Relaxed structures from a DFT study of H2S adsorbed on W(110), with half a layer of O in threefold hollows (2×1)

They can include metastable forms and reference structures, such as a clean host or a free molecule. Learned potentials proposed many of the starting structures, and made any amorphous part.

A slab (H2O8SW64), relaxed in r2SCAN+rVV10 with the first 32 atoms held:
75
Lattice="10.9511 0 0 -3.6504 10.3248 0 0 0 25" pbc="T T F"
W 0.913 1.291 5
W 3.65 1.291 5
W 6.388 1.291 5
W 9.126 1.291 5
W 0 3.872 5
W 2.738 3.872 5
W 5.476 3.872 5
W 8.213 3.872 5
W -0.913 6.453 5
W 1.825 6.453 5
W 4.563 6.453 5
W 7.301 6.453 5
W -1.825 9.034 5
W 0.913 9.034 5
W 3.65 9.034 5
W 6.388 9.034 5
W 0 0 7.235
W 2.738 0 7.235
W 5.476 0 7.235
W 8.213 0 7.235
W -0.913 2.581 7.235
W 1.825 2.581 7.235
W 4.563 2.581 7.235
W 7.301 2.581 7.235
W -1.825 5.162 7.235
W 0.913 5.162 7.235
W 3.65 5.162 7.235
W 6.388 5.162 7.235
W -2.738 7.744 7.235
W 0 7.744 7.235
W 2.738 7.744 7.235
W 5.476 7.744 7.235
W 0.903 1.3 9.495
W 3.632 1.299 9.458
W 6.374 1.301 9.502
W 9.104 1.305 9.461
W -0.012 3.879 9.494
W 2.724 3.887 9.473
W 5.457 3.891 9.507
W 8.192 3.881 9.458
W -0.92 6.461 9.494
W 1.821 6.458 9.472
W 4.56 6.468 9.496
W 7.284 6.466 9.456
W -1.834 9.043 9.497
W 0.896 9.044 9.458
W 3.642 9.047 9.498
W 6.373 9.058 9.45
W 5.375 0.078 11.668
W 10.85 0.085 11.658
W 1.827 2.541 11.704
W 7.306 2.555 11.721
W 4.458 2.653 11.66
W 9.928 2.664 11.662
W 0.892 5.13 11.7
W 6.396 5.137 11.706
W 9.011 5.246 11.658
W 0.018 7.717 11.715
W 5.494 7.723 11.69
W 2.645 7.827 11.655
W 8.123 7.829 11.652
W -0.895 10.293 11.715
W 4.572 10.303 11.717
W 3.51 5.2 11.786
O 1.33 0.891 12.854
O 6.799 0.901 12.865
O 0.43 3.475 12.857
O 5.896 3.478 12.877
O -0.494 6.062 12.857
O 5.114 6.147 12.882
O -1.406 8.646 12.856
O 4.078 8.647 12.853
S 3.079 4.706 14.273
H 4.337 4.355 14.631
H 3.23 5.933 14.83

A slab (H2O8SW64), relaxed in r2SCAN+rVV10 with the first 32 atoms held:
75
Lattice="10.9511 0 0 -3.6504 10.3248 0 0 0 25" pbc="T T F"
W 0.913 1.291 5
W 3.65 1.291 5
W 6.388 1.291 5
W 9.126 1.291 5
W 0 3.872 5
W 2.738 3.872 5
W 5.476 3.872 5
W 8.213 3.872 5
W -0.913 6.453 5
W 1.825 6.453 5
W 4.563 6.453 5
W 7.301 6.453 5
W -1.825 9.034 5
W 0.913 9.034 5
W 3.65 9.034 5
W 6.388 9.034 5
W 0 0 7.235
W 2.738 0 7.235
W 5.476 0 7.235
W 8.213 0 7.235
W -0.913 2.581 7.235
W 1.825 2.581 7.235
W 4.563 2.581 7.235
W 7.301 2.581 7.235
W -1.825 5.162 7.235
W 0.913 5.162 7.235
W 3.65 5.162 7.235
W 6.388 5.162 7.235
W -2.738 7.744 7.235
W 0 7.744 7.235
W 2.738 7.744 7.235
W 5.476 7.744 7.235
W 9.109 1.302 9.445
W 8.196 3.882 9.447
W 0.906 1.296 9.493
W 3.64 1.299 9.474
W 6.367 1.306 9.508
W -0.002 3.88 9.486
W 2.736 3.882 9.483
W 5.452 3.893 9.525
W -0.925 6.466 9.488
W 1.818 6.463 9.47
W 4.56 6.473 9.499
W 7.283 6.469 9.451
W -1.835 9.043 9.496
W 0.896 9.046 9.461
W 3.643 9.05 9.496
W 6.371 9.055 9.45
W 9.926 2.661 11.641
W 9.012 5.25 11.643
W 5.375 0.084 11.678
W 10.842 0.081 11.654
W 1.795 2.539 11.7
W 7.327 2.55 11.696
W 0.859 5.125 11.683
W 6.4 5.14 11.701
W 0.001 7.725 11.71
W 5.485 7.717 11.698
W 2.626 7.827 11.676
W 8.112 7.826 11.656
W -0.901 10.299 11.718
W 4.567 10.289 11.708
W 4.465 2.645 11.768
W 3.522 5.239 11.77
O 0.389 3.47 12.848
O 1.316 0.879 12.856
O 6.802 0.9 12.859
O 6.042 3.493 12.887
O -0.502 6.072 12.85
O 5.115 6.119 12.895
H 2.518 6.312 12.89
O -1.424 8.646 12.852
O 4.091 8.665 12.86
S 3.369 3.677 13.732
H 4.503 3.853 14.467

A slab (H2O8SW64), relaxed in rev-vdW-DF2 with the first 32 atoms held:
75
Lattice="10.9873 0 0 -3.6624 10.3589 0 0 0 25.0825" pbc="T T F"
W 0.916 1.295 5.017
W 3.662 1.295 5.017
W 6.409 1.295 5.017
W 9.156 1.295 5.017
W 0 3.885 5.017
W 2.747 3.885 5.017
W 5.494 3.885 5.017
W 8.24 3.885 5.017
W -0.916 6.474 5.017
W 1.831 6.474 5.017
W 4.578 6.474 5.017
W 7.325 6.474 5.017
W -1.831 9.064 5.017
W 0.916 9.064 5.017
W 3.662 9.064 5.017
W 6.409 9.064 5.017
W 0 0 7.259
W 2.747 0 7.259
W 5.494 0 7.259
W 8.24 0 7.259
W -0.916 2.59 7.259
W 1.831 2.59 7.259
W 4.578 2.59 7.259
W 7.325 2.59 7.259
W -1.831 5.179 7.259
W 0.916 5.179 7.259
W 3.662 5.179 7.259
W 6.409 5.179 7.259
W -2.747 7.77 7.259
W 0 7.77 7.259
W 2.747 7.77 7.259
W 5.494 7.77 7.259
W 0.906 1.304 9.526
W 3.645 1.306 9.487
W 6.399 1.308 9.527
W 9.14 1.32 9.478
W -0.011 3.894 9.524
W 2.727 3.893 9.487
W 5.478 3.894 9.532
W 8.218 3.9 9.49
W -0.929 6.481 9.522
W 1.817 6.491 9.501
W 4.559 6.493 9.535
W 7.302 6.485 9.486
W -1.84 9.072 9.524
W 0.911 9.071 9.5
W 3.658 9.077 9.526
W 6.392 9.079 9.485
W 5.396 0.088 11.692
W 10.892 0.094 11.689
W 1.843 2.563 11.747
W 7.329 2.572 11.748
W 4.473 2.674 11.706
W 9.965 2.682 11.695
W 0.912 5.145 11.737
W 3.552 5.256 11.696
W 9.041 5.269 11.698
W -0.026 7.739 11.732
W 5.494 7.747 11.738
W 8.12 7.861 11.696
W -0.902 10.336 11.747
W 4.591 10.343 11.722
W 6.409 5.158 11.752
W 2.6 7.81 11.824
O 1.34 0.909 12.9
O 6.84 0.911 12.896
O 0.421 3.488 12.898
O 5.909 3.498 12.909
O -0.486 6.08 12.902
O 5.003 6.084 12.921
O -1.41 8.676 12.902
O 4.212 8.762 12.924
S 2.169 7.292 14.314
H 3.444 6.974 14.688
H 2.281 8.529 14.884

A slab (H2O8SW64), relaxed in vdW-DF2 with the first 32 atoms held:
75
Lattice="11.2424 0 0 -3.7475 10.5994 0 0 0 25.665" pbc="T T F"
W 0.937 1.325 5.133
W 3.747 1.325 5.133
W 6.558 1.325 5.133
W 9.369 1.325 5.133
W 0 3.975 5.133
W 2.811 3.975 5.133
W 5.622 3.975 5.133
W 8.431 3.975 5.133
W -0.937 6.625 5.133
W 1.873 6.625 5.133
W 4.684 6.625 5.133
W 7.495 6.625 5.133
W -1.874 9.274 5.133
W 0.937 9.274 5.133
W 3.747 9.274 5.133
W 6.558 9.274 5.133
W 0 0 7.428
W 2.811 0 7.428
W 5.622 0 7.428
W 8.431 0 7.428
W -0.937 2.65 7.428
W 1.873 2.65 7.428
W 4.684 2.65 7.428
W 7.495 2.65 7.428
W -1.874 5.299 7.428
W 0.937 5.299 7.428
W 3.747 5.299 7.428
W 6.558 5.299 7.428
W -2.811 7.95 7.428
W 0 7.95 7.428
W 2.811 7.95 7.428
W 5.622 7.95 7.428
W 3.73 1.336 9.709
W 9.352 1.35 9.7
W -0.008 3.985 9.748
W 2.791 3.984 9.708
W 8.409 3.992 9.712
W -0.947 6.632 9.748
W 1.86 6.643 9.725
W 7.473 6.635 9.708
W -1.88 9.284 9.748
W 0.932 9.282 9.721
W 6.54 9.29 9.706
W 0.929 1.334 9.751
W 6.552 1.338 9.752
W 5.608 3.985 9.756
W 4.668 6.644 9.76
W 3.742 9.285 9.758
W 5.511 0.089 11.966
W 11.136 0.097 11.961
W 1.903 2.613 12.025
W 7.518 2.623 12.027
W 4.568 2.736 11.979
W 10.186 2.743 11.969
W 0.952 5.255 12.015
W 6.575 5.269 12.03
W 3.624 5.375 11.967
W 9.241 5.389 11.973
W -0.008 7.909 12.006
W 5.644 7.919 12.013
W 8.3 8.041 11.969
W -0.904 10.567 12.024
W 4.718 10.578 12.002
W 2.648 7.993 12.096
O 1.376 0.918 13.18
O 7.001 0.92 13.178
O 0.434 3.559 13.178
O 6.049 3.567 13.189
O -0.493 6.212 13.182
O 5.117 6.217 13.198
O -1.437 8.865 13.179
O 4.31 8.952 13.197
S 2.255 7.525 14.819
H 3.538 7.191 15.103
H 2.429 8.784 15.29

A slab (H2O8SW64), relaxed in RPBE with the first 32 atoms held:
75
Lattice="11.0749 0 0 -3.6916 10.4415 0 0 0 25.2825" pbc="T T F"
W 0.923 1.306 5.056
W 3.691 1.306 5.056
W 6.46 1.306 5.056
W 9.229 1.306 5.056
W 0 3.916 5.056
W 2.769 3.916 5.056
W 5.538 3.916 5.056
W 8.306 3.916 5.056
W -0.923 6.526 5.056
W 1.846 6.526 5.056
W 4.615 6.526 5.056
W 7.383 6.526 5.056
W -1.846 9.136 5.056
W 0.923 9.136 5.056
W 3.691 9.136 5.056
W 6.46 9.136 5.056
W 0 0 7.317
W 2.769 0 7.317
W 5.538 0 7.317
W 8.306 0 7.317
W -0.923 2.61 7.317
W 1.846 2.61 7.317
W 4.615 2.61 7.317
W 7.384 2.61 7.317
W -1.846 5.22 7.317
W 0.923 5.22 7.317
W 3.691 5.22 7.317
W 6.46 5.22 7.317
W -2.769 7.831 7.317
W 0 7.831 7.317
W 2.769 7.831 7.317
W 5.538 7.831 7.317
W 0.914 1.315 9.602
W 3.674 1.316 9.564
W 6.452 1.318 9.604
W 9.212 1.329 9.556
W -0.011 3.925 9.6
W 2.749 3.926 9.566
W 5.522 3.925 9.608
W 8.284 3.93 9.566
W -0.935 6.533 9.599
W 1.832 6.543 9.582
W 4.595 6.545 9.613
W 7.361 6.536 9.562
W -1.854 9.145 9.6
W 0.92 9.142 9.58
W 3.687 9.148 9.608
W 6.442 9.151 9.561
W 5.443 0.091 11.781
W 10.983 0.095 11.777
W 1.858 2.581 11.841
W 7.388 2.588 11.841
W 4.511 2.696 11.794
W 10.048 2.703 11.783
W 0.919 5.183 11.832
W 6.462 5.195 11.843
W 3.583 5.303 11.789
W 9.116 5.309 11.784
W -0.027 7.797 11.826
W 5.543 7.808 11.829
W 8.189 7.923 11.781
W -0.909 10.416 11.839
W 4.63 10.422 11.819
W 2.623 7.871 11.93
O 1.357 0.909 13.005
O 6.902 0.912 13.003
O 0.43 3.507 13.004
O 5.961 3.517 13.013
O -0.49 6.118 13.006
O 5.057 6.126 13.023
O -1.415 8.738 13.006
O 4.266 8.827 13.034
S 2.146 7.421 14.489
H 3.402 7.12 14.918
H 2.232 8.667 15.034

A slab (H2O8SW64), relaxed in rev-vdW-DF2 with the first 32 atoms held:
75
Lattice="10.9873 0 0 -3.6624 10.3589 0 0 0 25.0825" pbc="T T F"
W 0.916 1.295 5.017
W 3.662 1.295 5.017
W 6.409 1.295 5.017
W 9.156 1.295 5.017
W 0 3.885 5.017
W 2.747 3.885 5.017
W 5.494 3.885 5.017
W 8.24 3.885 5.017
W -0.916 6.474 5.017
W 1.831 6.474 5.017
W 4.578 6.474 5.017
W 7.325 6.474 5.017
W -1.831 9.064 5.017
W 0.916 9.064 5.017
W 3.662 9.064 5.017
W 6.409 9.064 5.017
W 0 0 7.259
W 2.747 0 7.259
W 5.494 0 7.259
W 8.24 0 7.259
W -0.916 2.59 7.259
W 1.831 2.59 7.259
W 4.578 2.59 7.259
W 7.325 2.59 7.259
W -1.831 5.179 7.259
W 0.916 5.179 7.259
W 3.662 5.179 7.259
W 6.409 5.179 7.259
W -2.747 7.77 7.259
W 0 7.77 7.259
W 2.747 7.77 7.259
W 5.494 7.77 7.259
W 0.909 1.3 9.521
W 3.652 1.304 9.502
W 6.385 1.311 9.538
W 9.138 1.309 9.474
W -0.003 3.892 9.514
W 2.746 3.896 9.511
W 8.221 3.897 9.476
W -0.928 6.487 9.518
W 1.824 6.486 9.499
W 4.574 6.495 9.527
W 7.306 6.492 9.48
W -1.843 9.073 9.526
W 0.898 9.078 9.491
W 3.654 9.08 9.524
W 6.392 9.088 9.479
W 5.468 3.906 9.556
W 5.388 0.093 11.717
W 10.873 0.087 11.692
W 1.791 2.55 11.725
W 7.346 2.563 11.727
W 9.953 2.677 11.68
W 0.857 5.144 11.714
W 6.414 5.162 11.733
W 9.035 5.274 11.682
W 5.495 7.746 11.728
W -0.004 7.753 11.743
W 2.629 7.859 11.713
W 8.133 7.86 11.692
W 4.577 10.327 11.739
W 4.477 2.656 11.81
W 3.528 5.259 11.809
W -0.909 10.338 11.751
O 1.323 0.889 12.899
O 6.832 0.907 12.904
O 0.393 3.485 12.893
O 6.064 3.51 12.931
O -0.506 6.093 12.894
O 5.131 6.145 12.938
H 2.528 6.339 12.935
O -1.426 8.677 12.896
O 4.107 8.699 12.903
S 3.396 3.706 13.783
H 4.544 3.948 14.503

A slab (H2O8SW64), relaxed in vdW-DF2 with the first 32 atoms held:
75
Lattice="11.2424 0 0 -3.7475 10.5994 0 0 0 25.665" pbc="T T F"
W 0.937 1.325 5.133
W 3.747 1.325 5.133
W 6.558 1.325 5.133
W 9.369 1.325 5.133
W 0 3.975 5.133
W 2.811 3.975 5.133
W 5.622 3.975 5.133
W 8.431 3.975 5.133
W -0.937 6.625 5.133
W 1.873 6.625 5.133
W 4.684 6.625 5.133
W 7.495 6.625 5.133
W -1.874 9.274 5.133
W 0.937 9.274 5.133
W 3.747 9.274 5.133
W 6.558 9.274 5.133
W 0 0 7.428
W 2.811 0 7.428
W 5.622 0 7.428
W 8.431 0 7.428
W -0.937 2.65 7.428
W 1.873 2.65 7.428
W 4.684 2.65 7.428
W 7.495 2.65 7.428
W -1.874 5.299 7.428
W 0.937 5.299 7.428
W 3.747 5.299 7.428
W 6.558 5.299 7.428
W -2.811 7.95 7.428
W 0 7.95 7.428
W 2.811 7.95 7.428
W 5.622 7.95 7.428
W 0.933 1.329 9.743
W 3.74 1.332 9.725
W 9.351 1.341 9.692
W -0.001 3.983 9.736
W 2.815 3.985 9.735
W 8.412 3.986 9.695
W -0.947 6.638 9.739
W 1.87 6.637 9.722
W 7.476 6.643 9.698
W -1.881 9.283 9.749
W 0.922 9.287 9.713
W 3.743 9.294 9.75
W 6.542 9.3 9.697
W 6.533 1.344 9.765
W 5.592 3.997 9.789
W 4.681 6.648 9.762
W 9.236 5.391 11.949
W 5.506 0.087 11.992
W 11.117 0.084 11.961
W 1.844 2.588 11.982
W 7.532 2.614 12.001
W 10.17 2.729 11.95
W 0.89 5.238 11.977
W 6.591 5.276 12.006
W 0.022 7.916 12.021
W 5.649 7.923 12.007
W 2.68 8.023 11.999
W 8.319 8.043 11.959
W -0.905 10.565 12.03
W 4.702 10.56 12.013
W 4.558 2.723 12.111
W 3.591 5.377 12.112
O 1.356 0.893 13.172
O 6.986 0.916 13.181
O 0.412 3.542 13.162
O 6.222 3.587 13.208
O -0.508 6.213 13.165
O 5.295 6.29 13.221
O -1.452 8.86 13.171
O 4.221 8.907 13.181
H 2.787 6.596 13.288
S 3.536 3.826 14.198
H 4.701 4.136 14.837

A slab (H2O8SW64), relaxed in RPBE with the first 32 atoms held:
75
Lattice="11.0749 0 0 -3.6916 10.4415 0 0 0 25.2825" pbc="T T F"
W 0.923 1.306 5.056
W 3.691 1.306 5.056
W 6.46 1.306 5.056
W 9.229 1.306 5.056
W 0 3.916 5.056
W 2.769 3.916 5.056
W 5.538 3.916 5.056
W 8.306 3.916 5.056
W -0.923 6.526 5.056
W 1.846 6.526 5.056
W 4.615 6.526 5.056
W 7.383 6.526 5.056
W -1.846 9.136 5.056
W 0.923 9.136 5.056
W 3.691 9.136 5.056
W 6.46 9.136 5.056
W 0 0 7.317
W 2.769 0 7.317
W 5.538 0 7.317
W 8.306 0 7.317
W -0.923 2.61 7.317
W 1.846 2.61 7.317
W 4.615 2.61 7.317
W 7.384 2.61 7.317
W -1.846 5.22 7.317
W 0.923 5.22 7.317
W 3.691 5.22 7.317
W 6.46 5.22 7.317
W -2.769 7.831 7.317
W 0 7.831 7.317
W 2.769 7.831 7.317
W 5.538 7.831 7.317
W 9.21 1.318 9.55
W 0.916 1.311 9.598
W 3.681 1.314 9.581
W 6.436 1.322 9.615
W -0.003 3.924 9.591
W 2.769 3.926 9.591
W 5.512 3.937 9.635
W 8.286 3.927 9.553
W -0.935 6.54 9.594
W 1.84 6.536 9.578
W 4.612 6.546 9.607
W 7.364 6.544 9.556
W -1.856 9.145 9.602
W 0.906 9.149 9.569
W 3.684 9.152 9.602
W 6.443 9.161 9.555
W 5.434 0.091 11.805
W 10.962 0.087 11.779
W 1.805 2.563 11.819
W 7.405 2.581 11.819
W 10.034 2.696 11.765
W 0.864 5.178 11.808
W 6.471 5.203 11.826
W 9.112 5.316 11.767
W 0 7.81 11.836
W 5.544 7.808 11.822
W 2.655 7.917 11.806
W 8.204 7.923 11.778
W -0.914 10.416 11.845
W 4.614 10.407 11.832
W 4.512 2.683 11.914
W 3.56 5.296 11.908
O 1.337 0.884 13.003
O 6.889 0.906 13.007
O 0.398 3.498 12.995
O 6.131 3.537 13.038
O -0.501 6.131 12.998
O 5.193 6.198 13.044
H 2.582 6.399 13.034
O -1.43 8.736 13
O 4.149 8.765 13.008
S 3.441 3.74 13.91
H 4.577 3.987 14.638
